Relaxed structures from a DFT study of these cases:
- tetrakis(dimethylamido)hafnium adsorbed on a full inhibitor layer of aniline (bound by aniline + OH* → C6H6N* + H2O; 2.3 per nm²) on hydroxylated monoclinic ZrO2(-111), with 4.5 bridging OH per nm²
- the reaction O-H* + Hf(NMe2)4 → O-Hf(NMe2)3* + HNMe2 (Hf(NMe2)4 = tetrakis(dimethylamido)hafnium) at a full inhibitor layer of aniline (bound by aniline + OH* → C6H6N* + H2O; 2.3 per nm²) on hydroxylated monoclinic ZrO2(-111), with 4.5 bridging OH per nm²
- the reaction [C6H6N]* + Hf(NMe2)4 → NMe2* + [C6H6N]Hf(NMe2)3* (Hf(NMe2)4 = tetrakis(dimethylamido)hafnium) at a full inhibitor layer of aniline (bound by aniline + OH* → C6H6N* + H2O; 2.3 per nm²) on hydroxylated monoclinic ZrO2(-111), with 4.5 bridging OH per nm²
- tetrakis(dimethylamido)hafnium adsorbed on a full inhibitor layer of aniline (bound by aniline + OH* → C6H6N* + H2O; 2.3 per nm²), less one molecule per cell, on hydroxylated monoclinic ZrO2(-111), with 4.5 bridging OH per nm²
- the reaction O-H* + Hf(NMe2)4 → O-Hf(NMe2)3* + HNMe2 (Hf(NMe2)4 = tetrakis(dimethylamido)hafnium) at a full inhibitor layer of aniline (bound by aniline + OH* → C6H6N* + H2O; 2.3 per nm²), less one molecule per cell, on hydroxylated monoclinic ZrO2(-111), with 4.5 bridging OH per nm²
- the reaction [C6H5N]H* + Hf(NMe2)4 → [C6H5N]Hf(NMe2)3* + HNMe2 (Hf(NMe2)4 = tetrakis(dimethylamido)hafnium) at a full inhibitor layer of aniline (bound by aniline + OH* → C6H6N* + H2O; 2.3 per nm²), less one molecule per cell, on hydroxylated monoclinic ZrO2(-111), with 4.5 bridging OH per nm²

They can include metastable forms and reference structures, such as a clean host or a free molecule. Learned potentials proposed many of the starting structures, and made any amorphous part.

A slab (C20H46HfN6O76Zr36), relaxed in r2SCAN+rVV10 with the first 45 atoms held:
185
Lattice="11.9703 0 0 -4.9808 11.1149 0 0 0 30" pbc="T T F"
H 0.136 2.003 6.001
H 6.455 5.707 6.001
H 0.808 9.414 6
H 7.439 2.711 6.131
H 1.79 6.416 6.131
H -3.862 10.115 6.135
O -0.314 2.757 6.399
O 6.005 6.461 6.4
O 0.357 10.167 6.4
O 7.946 3.331 6.665
O 2.297 7.037 6.664
O -3.355 10.739 6.665
O 10.665 0.424 7.316
O 5.014 4.129 7.315
O -0.636 7.834 7.316
O 4.149 0.677 7.63
O 8.146 0.699 7.563
Zr 9.684 2.355 7.648
O -1.501 4.382 7.631
O 2.496 4.404 7.561
Zr 4.033 6.059 7.648
O -3.155 8.109 7.562
O 4.819 8.087 7.63
Zr -1.617 9.764 7.648
Zr 3.741 2.632 8.046
Zr -1.91 6.337 8.046
Zr 4.411 10.042 8.046
Zr 6.226 0.108 8.101
Zr 0.575 3.813 8.1
Zr 6.894 7.518 8.101
O 1.751 2.014 8.175
O 8.07 5.719 8.178
O 2.42 9.424 8.178
Zr 0.501 0.4 8.405
Zr 6.821 4.106 8.405
Zr 1.17 7.811 8.405
O 5.89 2.14 8.743
O 0.24 5.845 8.743
O 6.559 9.55 8.743
O -0.659 2.231 9.026
O 5.661 5.936 9.027
O 0.01 9.641 9.027
O 8.57 3.07 9.241
O 2.919 6.775 9.241
O -2.731 10.48 9.241
O 3.799 3.033 9.982
O -1.859 6.716 9.985
O 4.47 10.434 9.995
O 6.683 0.181 10.316
O 1.028 3.891 10.299
O 7.353 7.602 10.314
O 0.245 0.315 10.543
O 6.566 4.023 10.538
O 0.916 7.732 10.545
Zr -0.091 5.732 10.843
Zr 5.555 2.035 10.858
Zr 6.217 9.445 10.862
O 4.245 0.471 11.019
O -1.402 4.162 11.046
O 4.91 7.881 11.016
Zr -0.264 2.33 11.139
Zr 6.053 6.034 11.131
Zr 0.395 9.748 11.168
Zr 8.618 3.535 11.276
Zr 2.962 7.262 11.272
Zr -2.679 10.969 11.254
O 9.759 1.723 11.444
O 4.109 5.453 11.443
O -1.564 9.141 11.412
Zr 8.424 0.159 11.597
Zr 2.782 3.877 11.581
Zr -2.874 7.568 11.584
O 1.793 1.887 11.877
O 8.112 5.554 11.894
O 2.462 9.285 11.909
O 7.303 1.985 12.073
O 1.65 5.694 12.066
O -3.999 9.404 12.109
O 4.541 2.938 12.44
O -1.117 6.606 12.43
O 5.21 10.305 12.477
O 6.164 6.62 13.13
O -0.183 2.832 13.167
O 0.453 10.228 13.177
O 3.305 7.355 13.449
O -2.317 11.087 13.39
O 8.957 3.622 13.478
O 8.127 0.067 13.723
O 2.483 3.784 13.702
O -3.202 7.444 13.695
Zr 1.564 1.775 14.041
Zr 7.876 5.471 14.045
Zr 2.179 9.196 14.058
O 0.239 0.207 14.232
O 6.556 3.908 14.264
O 0.916 7.595 14.274
Zr -3.544 9.507 14.313
Zr 7.682 2.055 14.391
Zr 4.566 3.326 14.407
Zr 2.087 5.794 14.37
Zr -1.082 6.979 14.375
Zr 5.242 10.733 14.432
O 5.725 1.459 14.587
Zr 5.093 7.306 14.641
Zr -1.232 3.559 14.683
O 0.13 5.183 14.674
Zr -0.68 10.976 14.743
O -1.481 8.941 14.765
O 6.501 8.955 14.804
O 4.168 5.364 14.905
O 9.774 1.633 14.989
O 3.31 1.792 15.148
O 4.003 9.129 15.109
O -2.334 5.407 15.156
O 0.438 2.574 15.701
O 6.734 6.352 15.698
O 1.032 10.053 15.74
O -2.696 10.55 16.011
H 6.6 5.729 16.426
H 0.85 9.378 16.41
H 1.841 0.13 16.516
N 7.722 2.566 16.52
N 2.313 6.401 16.462
H 0.708 2.771 16.615
H 5.113 2.212 16.657
H -0.321 6.567 16.669
H 3.247 6.213 16.813
H 8.652 2.558 16.923
H 4.382 10.877 16.916
H -0.503 4.647 17.028
H 6.175 10.692 17.032
C 5.456 3.101 17.172
C 6.85 3.31 17.272
C 0.208 7.253 17.322
C 1.615 7.181 17.351
H 10.291 3.394 17.54
C 5.231 10.706 17.598
H 3.484 3.725 17.701
C 4.544 3.914 17.832
C -0.901 4.083 17.885
H 5.088 9.689 18
H 3.569 0.092 18.097
C 7.266 4.34 18.148
C -0.508 8.035 18.219
H -1.589 8.051 18.157
H 8.327 4.534 18.261
C 2.262 7.944 18.347
H -3.276 9.438 18.27
H 1.68 4.787 18.389
H 3.347 7.925 18.389
H -1.382 4.83 18.536
N 10.241 0.61 18.62
H 8.139 0.841 18.622
H 3.174 1.727 18.648
N 0.135 3.344 18.563
C 4.972 4.954 18.649
C 6.346 5.136 18.816
C 3.052 0.668 18.876
N 1.648 0.323 18.957
C 1.133 4.227 19.155
H 4.259 5.585 19.166
C 1.545 8.715 19.246
C 0.153 8.777 19.19
C -3.554 10.014 19.16
C 8.971 0.684 19.322
Hf -0.002 1.443 19.313
H 7.356 9.811 19.363
H 6.71 5.927 19.464
H 1.862 3.647 19.734
H 3.571 0.467 19.826
H 0.672 4.96 19.833
H -0.4 9.385 19.892
H 3.783 10.876 19.884
H 8.97 1.512 20.037
H 2.077 9.286 19.998
H -2.98 9.63 20.017
H 10.481 3.261 21.067
N -0.141 1.665 21.325
H 1.215 0.183 21.925
C -1.01 2.688 21.869
C 0.567 0.946 22.361
H 10.16 2.26 22.491
H -0.454 3.404 22.493
H 1.197 1.617 22.964
H -0.126 0.444 23.053

A slab (C20H46HfN6O76Zr36), relaxed in r2SCAN+rVV10 with the first 45 atoms held:
185
Lattice="11.9703 0 0 -4.9808 11.1149 0 0 0 30" pbc="T T F"
H 0.136 2.003 6.001
H 6.455 5.707 6.001
H 0.808 9.414 6
H 7.439 2.711 6.131
H 1.79 6.416 6.131
H -3.862 10.115 6.135
O -0.314 2.757 6.399
O 6.005 6.461 6.4
O 0.357 10.167 6.4
O 7.946 3.331 6.665
O 2.297 7.037 6.664
O -3.355 10.739 6.665
O 10.665 0.424 7.316
O 5.014 4.129 7.315
O -0.636 7.834 7.316
O 4.149 0.677 7.63
O 8.146 0.699 7.563
Zr 9.684 2.355 7.648
O -1.501 4.382 7.631
O 2.496 4.404 7.561
Zr 4.033 6.059 7.648
O -3.155 8.109 7.562
O 4.819 8.087 7.63
Zr -1.617 9.764 7.648
Zr 3.741 2.632 8.046
Zr -1.91 6.337 8.046
Zr 4.411 10.042 8.046
Zr 6.226 0.108 8.101
Zr 0.575 3.813 8.1
Zr 6.894 7.518 8.101
O 1.751 2.014 8.175
O 8.07 5.719 8.178
O 2.42 9.424 8.178
Zr 0.501 0.4 8.405
Zr 6.821 4.106 8.405
Zr 1.17 7.811 8.405
O 5.89 2.14 8.743
O 0.24 5.845 8.743
O 6.559 9.55 8.743
O -0.659 2.231 9.026
O 5.661 5.936 9.027
O 0.01 9.641 9.027
O 8.57 3.07 9.241
O 2.919 6.775 9.241
O -2.731 10.48 9.241
O 3.801 3.035 9.982
O -1.86 6.715 9.989
O 4.47 10.426 9.997
O 6.685 0.178 10.316
O 1.026 3.891 10.298
O 7.355 7.604 10.319
O 0.246 0.31 10.543
O 6.566 4.022 10.538
O 0.917 7.735 10.545
Zr 5.555 2.034 10.86
Zr -0.097 5.737 10.853
Zr 6.219 9.443 10.865
O 4.248 0.471 11.02
O 4.912 7.881 11.026
Zr -0.263 2.325 11.123
O -1.405 4.164 11.054
Zr 6.057 6.035 11.13
Zr 0.397 9.748 11.174
Zr 8.615 3.532 11.271
Zr 2.962 7.26 11.275
Zr -2.674 10.965 11.251
O 9.753 1.721 11.427
O 4.11 5.452 11.442
O -1.561 9.144 11.409
Zr 8.426 0.156 11.602
Zr 2.783 3.881 11.575
Zr -2.865 7.565 11.599
O 1.805 1.885 11.864
O 8.113 5.555 11.894
O 2.459 9.281 11.916
O 7.297 1.978 12.076
O 1.652 5.696 12.058
O -3.991 9.404 12.118
O 4.54 2.939 12.447
O -1.11 6.624 12.448
O 5.216 10.311 12.482
O -0.185 2.792 13.135
O 6.155 6.6 13.133
O 0.451 10.23 13.189
O -2.312 11.094 13.39
O 8.938 3.61 13.458
O 3.297 7.349 13.463
O 8.126 0.06 13.729
O 2.479 3.784 13.698
O -3.206 7.436 13.712
Zr 1.558 1.775 14.014
Zr 7.872 5.465 14.045
Zr 2.171 9.192 14.064
O 0.251 0.218 14.253
O 6.547 3.909 14.267
O 0.919 7.583 14.324
Zr -3.534 9.51 14.311
Zr 7.674 2.051 14.395
Zr 4.561 3.333 14.413
Zr 2.074 5.778 14.375
Zr -1.084 6.969 14.42
Zr 5.24 10.72 14.443
O 5.713 1.482 14.626
Zr -1.25 3.547 14.627
O 0.113 5.137 14.578
Zr 5.098 7.303 14.643
O -1.486 8.947 14.744
O 6.498 8.949 14.769
Zr -0.687 10.979 14.765
O 9.792 1.622 14.961
O 4.14 5.383 14.953
O 3.99 9.117 15.136
O 3.296 1.807 15.153
O -2.339 5.375 15.152
O 0.42 2.623 15.731
O 6.744 6.36 15.694
O 1.043 10.068 15.731
O -2.661 10.561 16.021
H 0.948 3.249 16.243
H 1.884 0.194 16.447
H 6.624 5.762 16.444
H 11.437 0.005 16.542
N 7.805 2.608 16.495
N 2.066 6.124 16.542
H 0.98 9.5 16.513
H -0.568 5.829 16.72
H 5.169 2.407 16.753
H 8.749 2.569 16.865
H 3.01 6.171 16.914
H 4.781 10.655 17.084
C -0.193 6.718 17.212
C 5.595 3.27 17.257
C 7.003 3.396 17.283
C 1.207 6.905 17.28
C 10.723 -0.001 17.388
H 7.326 8.898 17.543
H 10.513 1.059 17.582
H 2.321 1.978 17.729
H -2.146 7.389 17.779
H 3.702 4.005 17.933
C -1.078 7.567 17.87
C 4.778 4.129 17.984
C 7.537 4.39 18.134
C 1.662 7.953 18.11
H 5.684 8.5 18.06
H 8.616 4.506 18.185
H 2.732 8.124 18.199
H 0.969 3.991 18.279
C 6.589 9.063 18.343
N 6.304 10.462 18.546
C -0.609 8.623 18.641
H 2.183 0.548 18.764
C 2.175 1.647 18.772
C 5.322 5.134 18.775
C 0.77 8.786 18.774
C 6.712 5.236 18.86
H -1.297 9.292 19.143
H 8.462 0.415 19.218
H 3.061 1.976 19.338
N 0.943 2.153 19.34
C 0.88 3.594 19.305
H 4.683 5.802 19.34
H 6.981 8.629 19.266
H 1.162 9.589 19.39
H 7.161 5.998 19.489
H 7.86 2.017 19.669
H -0.068 3.954 19.711
H 1.694 4.056 19.885
Hf 11.594 0.738 19.994
C 8.43 1.148 20.026
N 9.768 1.516 20.432
H 7.86 0.708 20.86
H 9.326 3.472 21.128
H 2.428 0.312 21.34
C 9.774 2.528 21.47
N -4.555 10.84 21.564
H -1.169 2.755 21.788
H -2.768 9.773 21.944
C -3.171 10.796 21.982
H 5.524 10.095 22.104
H 9.224 2.204 22.367
H 6.866 8.985 22.426
C 6.567 10.044 22.43
H 1.935 0.039 23.015
H 6.606 10.389 23.475

A slab (C20H46HfN6O76Zr36), relaxed in r2SCAN+rVV10 with the first 45 atoms held:
185
Lattice="11.9703 0 0 -4.9808 11.1149 0 0 0 30" pbc="T T F"
H 0.136 2.003 6.001
H 6.455 5.707 6.001
H 0.808 9.414 6
H 7.439 2.711 6.131
H 1.79 6.416 6.131
H -3.862 10.115 6.135
O -0.314 2.757 6.399
O 6.005 6.461 6.4
O 0.357 10.167 6.4
O 7.946 3.331 6.665
O 2.297 7.037 6.664
O -3.355 10.739 6.665
O 10.665 0.424 7.316
O 5.014 4.129 7.315
O -0.636 7.834 7.316
O 4.149 0.677 7.63
O 8.146 0.699 7.563
Zr 9.684 2.355 7.648
O -1.501 4.382 7.631
O 2.496 4.404 7.561
Zr 4.033 6.059 7.648
O -3.155 8.109 7.562
O 4.819 8.087 7.63
Zr -1.617 9.764 7.648
Zr 3.741 2.632 8.046
Zr -1.91 6.337 8.046
Zr 4.411 10.042 8.046
Zr 6.226 0.108 8.101
Zr 0.575 3.813 8.1
Zr 6.894 7.518 8.101
O 1.751 2.014 8.175
O 8.07 5.719 8.178
O 2.42 9.424 8.178
Zr 0.501 0.4 8.405
Zr 6.821 4.106 8.405
Zr 1.17 7.811 8.405
O 5.89 2.14 8.743
O 0.24 5.845 8.743
O 6.559 9.55 8.743
O -0.659 2.231 9.026
O 5.661 5.936 9.027
O 0.01 9.641 9.027
O 8.57 3.07 9.241
O 2.919 6.775 9.241
O -2.731 10.48 9.241
O 3.799 3.033 9.982
O -1.86 6.715 9.984
O 4.47 10.434 9.995
O 6.683 0.18 10.316
O 1.027 3.89 10.299
O 7.353 7.601 10.314
O 0.245 0.315 10.543
O 6.566 4.023 10.537
O 0.916 7.732 10.544
Zr -0.091 5.732 10.843
Zr 5.554 2.035 10.859
Zr 6.217 9.445 10.862
O 4.245 0.471 11.019
O -1.403 4.162 11.047
O 4.91 7.881 11.016
Zr -0.264 2.33 11.139
Zr 6.052 6.033 11.131
Zr 0.395 9.747 11.168
Zr 8.618 3.535 11.276
Zr 2.962 7.262 11.273
Zr -2.679 10.97 11.254
O 9.759 1.723 11.444
O 4.109 5.453 11.442
O -1.565 9.141 11.411
Zr 8.424 0.158 11.597
Zr 2.782 3.877 11.581
Zr -2.875 7.568 11.583
O 1.793 1.887 11.877
O 8.111 5.553 11.894
O 2.462 9.284 11.909
O 7.303 1.984 12.073
O 1.65 5.694 12.065
O -4 9.404 12.11
O 4.542 2.939 12.439
O -1.117 6.608 12.427
O 5.211 10.306 12.477
O 6.162 6.619 13.132
O -0.183 2.831 13.166
O 0.452 10.225 13.176
O -2.318 11.086 13.388
O 8.956 3.622 13.478
O 3.305 7.353 13.451
O 8.127 0.066 13.722
O 2.484 3.784 13.7
O -3.203 7.443 13.693
Zr 1.562 1.775 14.041
Zr 7.876 5.47 14.046
Zr 2.179 9.194 14.059
O 0.239 0.205 14.236
O 6.556 3.908 14.267
O 0.917 7.595 14.277
Zr -3.545 9.506 14.312
Zr 7.682 2.055 14.39
Zr 4.566 3.325 14.409
Zr 2.086 5.793 14.371
Zr -1.083 6.979 14.373
Zr 5.241 10.732 14.432
O 5.724 1.457 14.581
Zr 5.093 7.304 14.644
Zr -1.232 3.56 14.683
O 0.127 5.184 14.665
Zr -0.681 10.975 14.742
O -1.483 8.941 14.764
O 6.501 8.954 14.808
O 4.169 5.363 14.909
O 9.774 1.633 14.989
O 3.31 1.79 15.145
O 4.003 9.128 15.11
O -2.334 5.409 15.156
O 0.442 2.582 15.695
O 6.736 6.35 15.702
O 1.031 10.051 15.741
O -2.691 10.553 16.008
H 6.599 5.723 16.426
H 0.843 9.372 16.406
H 1.837 0.129 16.51
N 7.717 2.556 16.518
N 2.305 6.387 16.465
H 5.115 2.176 16.647
H 0.68 2.74 16.627
H -0.331 6.581 16.661
H 3.237 6.188 16.816
H 8.644 2.545 16.928
H 4.259 10.943 16.919
H -0.499 4.642 17.01
H 6.038 10.679 17.06
C 5.445 3.065 17.17
C 6.837 3.29 17.271
C 0.204 7.252 17.325
C 1.609 7.159 17.362
H 10.272 3.4 17.5
C 5.087 10.732 17.613
H 3.465 3.654 17.704
C 4.522 3.861 17.835
C -0.912 4.074 17.857
H 4.895 9.723 18.01
H 3.482 0.067 18.145
C 7.24 4.32 18.152
C -0.507 8.031 18.228
H -1.588 8.067 18.157
H -3.368 9.4 18.188
H 8.299 4.524 18.271
H 1.67 4.743 18.36
C 2.259 7.892 18.378
H 3.343 7.851 18.431
N 0.111 3.314 18.533
H -1.388 4.821 18.511
N 10.131 0.628 18.644
H 8.036 0.913 18.667
C 4.937 4.899 18.66
H 3.078 1.667 18.783
C 6.309 5.099 18.826
C 2.946 0.596 18.944
N 1.538 0.252 18.969
C 1.119 4.186 19.126
C -3.669 9.936 19.097
H 4.217 5.516 19.183
C 0.158 8.747 19.216
Hf -0.083 1.422 19.306
C 1.547 8.658 19.285
H 7.237 9.724 19.265
C 8.869 0.723 19.358
H 6.662 5.889 19.481
H 1.843 3.599 19.704
H 0.666 4.921 19.806
H 3.437 0.337 19.893
H -0.392 9.353 19.923
H -3.113 9.514 19.948
H 3.661 10.91 19.903
H 8.897 1.536 20.087
H 2.082 9.204 20.053
H 10.437 3.302 21.012
N -0.21 1.691 21.311
C -1.06 2.744 21.828
H 1.122 0.205 21.95
C 0.482 0.985 22.366
H -0.489 3.469 22.427
H 10.107 2.349 22.467
H 1.118 1.661 22.958
H -0.221 0.509 23.065

A slab (C12H22N2O76Zr36), relaxed in r2SCAN+rVV10 with the first 45 atoms held:
148
Lattice="11.9703 0 0 -4.9808 11.1149 0 0 0 27.5" pbc="T T F"
H 0.136 2.003 6.001
H 6.455 5.707 6.001
H 0.808 9.414 6
H 7.439 2.711 6.131
H 1.79 6.416 6.131
H -3.862 10.115 6.135
O -0.314 2.757 6.399
O 6.005 6.461 6.4
O 0.357 10.167 6.4
O 7.946 3.331 6.665
O 2.297 7.037 6.664
O -3.355 10.739 6.665
O 10.665 0.424 7.316
O 5.014 4.129 7.315
O -0.636 7.834 7.316
O 4.149 0.677 7.63
O 8.146 0.699 7.563
Zr 9.684 2.355 7.648
O -1.501 4.382 7.631
O 2.496 4.404 7.561
Zr 4.033 6.059 7.648
O -3.155 8.109 7.562
O 4.819 8.087 7.63
Zr -1.617 9.764 7.647
Zr 3.741 2.632 8.046
Zr -1.91 6.337 8.046
Zr 4.411 10.042 8.046
Zr 6.226 0.108 8.101
Zr 0.575 3.813 8.1
Zr 6.894 7.518 8.101
O 1.751 2.014 8.175
O 8.07 5.719 8.178
O 2.42 9.424 8.178
Zr 0.501 0.4 8.405
Zr 6.821 4.106 8.405
Zr 1.17 7.811 8.405
O 5.89 2.14 8.743
O 0.24 5.845 8.743
O 6.559 9.55 8.743
O -0.659 2.231 9.026
O 5.661 5.936 9.027
O 0.01 9.641 9.027
O 8.57 3.07 9.241
O 2.919 6.775 9.241
O -2.731 10.48 9.241
O 3.796 3.029 9.988
O -1.856 6.726 9.991
O 4.469 10.436 9.986
O 6.678 0.18 10.305
O 1.029 3.885 10.309
O 7.351 7.589 10.306
O 0.248 0.319 10.539
O 6.569 4.027 10.54
O 0.917 7.729 10.54
Zr 5.547 2.036 10.864
Zr -0.103 5.74 10.863
Zr 6.224 9.438 10.857
O 4.244 0.469 11.041
O 4.913 7.877 11.029
Zr -0.257 2.324 11.132
O -1.404 4.171 11.052
Zr 6.059 6.034 11.131
Zr 0.407 9.738 11.132
Zr 8.617 3.541 11.268
Zr 2.967 7.25 11.267
Zr -2.685 10.953 11.269
O 9.756 1.731 11.43
O 4.107 5.445 11.44
O -1.547 9.148 11.427
Zr 8.426 0.166 11.583
Zr 2.782 3.868 11.595
Zr -2.868 7.579 11.602
O 1.809 1.865 11.902
O 8.124 5.57 11.9
O 2.47 9.276 11.894
O 7.301 1.985 12.064
O 1.653 5.692 12.07
O -3.999 9.395 12.064
O 4.541 2.941 12.459
O -1.104 6.647 12.461
O 5.198 10.321 12.454
O -0.18 2.816 13.138
O 6.157 6.583 13.135
O 0.495 10.252 13.14
O 8.943 3.624 13.457
O 3.302 7.35 13.461
O -2.345 11.044 13.459
O 8.132 0.067 13.712
O 2.478 3.771 13.726
O -3.174 7.478 13.733
Zr 7.87 5.477 14.046
Zr 2.215 9.187 14.047
Zr 1.547 1.758 14.062
O 0.213 0.229 14.218
O 6.548 3.923 14.265
O 0.92 7.614 14.312
Zr 7.708 2.071 14.384
Zr 4.562 3.329 14.436
Zr 2.068 5.778 14.372
Zr -1.083 7.017 14.441
Zr -3.575 9.507 14.404
Zr 5.231 10.726 14.407
O 5.749 1.49 14.572
Zr -1.24 3.573 14.626
O 0.102 5.18 14.573
Zr 5.092 7.305 14.64
Zr -0.578 10.988 14.645
O 6.421 8.938 14.665
O -1.473 9.025 14.917
O 9.79 1.635 14.969
O 4.132 5.375 14.954
O 3.321 1.736 15.146
O -2.338 5.402 15.149
O 3.976 9.129 15.156
O 0.419 2.672 15.728
O 6.747 6.384 15.692
O 1.089 10.097 15.698
H 0.953 3.263 16.271
O -3.39 10.244 16.277
N 7.77 2.621 16.491
H 6.652 5.802 16.46
N 2.042 6.127 16.538
H 0.988 9.499 16.453
H 5.162 2.217 16.703
H -0.586 5.767 16.743
H -2.721 9.827 16.83
H 8.702 2.63 16.89
H 2.982 6.192 16.916
C 5.503 3.121 17.194
C 6.896 3.359 17.249
C -0.229 6.674 17.213
C 1.166 6.903 17.26
H 3.539 3.683 17.834
H -2.193 7.278 17.809
C 4.599 3.911 17.896
C -1.131 7.504 17.872
C 7.325 4.404 18.099
C 1.597 7.988 18.057
H 2.661 8.195 18.127
H 8.389 4.606 18.182
C -0.687 8.592 18.613
C 5.039 4.967 18.685
C 0.689 8.806 18.715
C 6.413 5.185 18.796
H -1.386 9.238 19.13
H 4.336 5.58 19.235
H 1.061 9.637 19.304
H 6.782 5.986 19.428

A slab (C20H46HfN6O76Zr36), relaxed in r2SCAN+rVV10 with the first 45 atoms held:
185
Lattice="11.9703 0 0 -4.9808 11.1149 0 0 0 30" pbc="T T F"
H 0.136 2.003 6.001
H 6.455 5.707 6.001
H 0.808 9.414 6
H 7.439 2.711 6.131
H 1.79 6.416 6.131
H -3.862 10.115 6.135
O -0.314 2.757 6.399
O 6.005 6.461 6.4
O 0.357 10.167 6.4
O 7.946 3.331 6.665
O 2.297 7.037 6.664
O -3.355 10.739 6.665
O 10.665 0.424 7.316
O 5.014 4.129 7.315
O -0.636 7.834 7.316
O 4.149 0.677 7.63
O 8.146 0.699 7.563
Zr 9.684 2.355 7.648
O -1.501 4.382 7.631
O 2.496 4.404 7.561
Zr 4.033 6.059 7.648
O -3.155 8.109 7.562
O 4.819 8.087 7.63
Zr -1.617 9.764 7.648
Zr 3.741 2.632 8.046
Zr -1.91 6.337 8.046
Zr 4.411 10.042 8.046
Zr 6.226 0.108 8.101
Zr 0.575 3.813 8.1
Zr 6.894 7.518 8.101
O 1.751 2.014 8.175
O 8.07 5.719 8.178
O 2.42 9.424 8.178
Zr 0.501 0.4 8.405
Zr 6.821 4.106 8.405
Zr 1.17 7.811 8.405
O 5.89 2.14 8.743
O 0.24 5.845 8.743
O 6.559 9.55 8.743
O -0.659 2.231 9.026
O 5.661 5.936 9.027
O 0.01 9.641 9.027
O 8.57 3.07 9.241
O 2.919 6.775 9.241
O -2.731 10.48 9.241
O 3.803 3.007 9.98
O -1.858 6.714 9.98
O 4.453 10.403 10.015
O 6.681 0.179 10.331
O 1.026 3.876 10.289
O 7.34 7.598 10.314
O 0.252 0.309 10.538
O 6.568 4.006 10.541
O 0.918 7.742 10.542
Zr -0.092 5.733 10.847
Zr 5.574 2.021 10.856
Zr 6.187 9.461 10.897
O 4.243 0.471 11.068
Zr -0.254 2.311 11.114
O -1.386 4.167 11.093
Zr 6.061 6.017 11.124
O 4.912 7.883 11.089
Zr 0.399 9.756 11.18
Zr 8.624 3.52 11.276
Zr 2.956 7.247 11.268
Zr -2.68 10.97 11.27
O 9.74 1.728 11.365
O 4.102 5.438 11.411
O -1.575 9.156 11.42
Zr 2.779 3.861 11.56
Zr -2.875 7.564 11.553
Zr 8.466 0.156 11.656
O 1.804 1.871 11.888
O 8.139 5.545 11.877
O 2.456 9.279 11.929
O 1.646 5.687 12.033
O 7.305 1.964 12.107
O -4.004 9.402 12.105
O 4.551 2.933 12.429
O -1.09 6.69 12.412
O 5.279 10.429 12.531
O -0.267 2.611 13.14
O 6.147 6.488 13.117
O 0.411 10.186 13.213
O 8.946 3.591 13.469
O 3.237 7.298 13.452
O -2.458 11.045 13.529
O 2.461 3.777 13.665
O -3.199 7.403 13.667
O 8.112 0.046 13.787
Zr 7.882 5.424 14.036
Zr 1.493 1.84 14.113
Zr 2.122 9.174 14.051
O 6.546 3.888 14.247
Zr -3.574 9.391 14.275
Zr 7.701 2.062 14.414
Zr 4.562 3.334 14.37
O 0.071 5.172 14.412
Zr 2.046 5.753 14.377
Zr -1.104 6.966 14.374
O 0.889 7.584 14.462
O 6.389 8.884 14.47
Zr 5.072 7.262 14.585
Zr 5.171 10.649 14.645
O 5.73 1.487 14.705
Zr -1.185 3.523 14.669
Zr -0.675 11.038 14.833
O 4.145 5.339 14.917
O -1.58 8.973 14.902
O 9.776 1.594 15.035
O 0.435 0.113 15.058
O 3.297 1.82 15.104
O 3.92 9.061 15.093
O -2.322 5.409 15.156
O 0.45 2.757 15.591
O 6.727 6.346 15.659
O 1.068 10.067 15.76
H 6.535 5.717 16.368
H 0.879 9.379 16.409
N 7.885 2.808 16.473
N 2.14 5.958 16.535
O -3.722 9.126 16.471
H -0.504 5.694 16.642
H 5.254 2.855 16.698
H -2.866 8.77 16.737
H 8.836 2.737 16.812
H 3.107 5.933 16.838
N 5.569 10.302 17.004
N -1.715 10.959 17.019
H 6.316 8.298 17.062
H 0.93 2.533 17.19
H 4.537 8.464 17.193
H -1.245 8.878 17.238
Hf -4.236 10.956 17.203
H 9.195 0.819 17.305
H 10.691 2.006 17.313
C 5.75 3.609 17.302
C 7.158 3.591 17.331
H 3.331 1.93 17.376
C -0.074 6.197 17.499
C 5.508 8.901 17.469
H 3.512 10.342 17.484
C 1.327 6.355 17.561
C 4.416 10.934 17.675
C 3.718 1.005 17.797
H 4.816 1.073 17.821
C -1.187 9.819 17.788
H -0.123 9.965 18.024
N 0.668 2.091 18.1
H -0.889 3.529 18.146
H 3.926 4.388 18.106
C -0.768 2.439 18.172
C 5.011 4.424 18.15
C 7.778 4.426 18.287
H 8.862 4.429 18.344
H -1.964 6.396 18.474
C -0.892 6.549 18.566
H -3.614 8.163 18.644
H 5.571 8.856 18.563
H 3.396 0.917 18.846
C 1.85 6.91 18.753
H 2.924 7.057 18.828
H -1.693 9.703 18.751
H 4.552 10.976 18.766
H 10.748 2.061 19.088
H 2.439 2.722 19.087
C 7.039 5.24 19.127
C 5.645 5.265 19.059
N -4.18 10.147 19.106
C 1.364 2.811 19.189
H 1.092 3.872 19.159
C -3.888 8.78 19.497
H 5.069 5.9 19.72
C -0.356 7.081 19.732
H 7.556 5.866 19.846
C 1.025 7.258 19.809
H -0.063 0.722 20.04
H 7.206 8.312 19.97
H 1.072 2.406 20.157
H -3.071 8.739 20.233
C -4.701 10.833 20.275
H -0.995 7.353 20.563
H 1.465 7.676 20.708
H 6.415 10.287 20.706
H -3.942 10.917 21.067
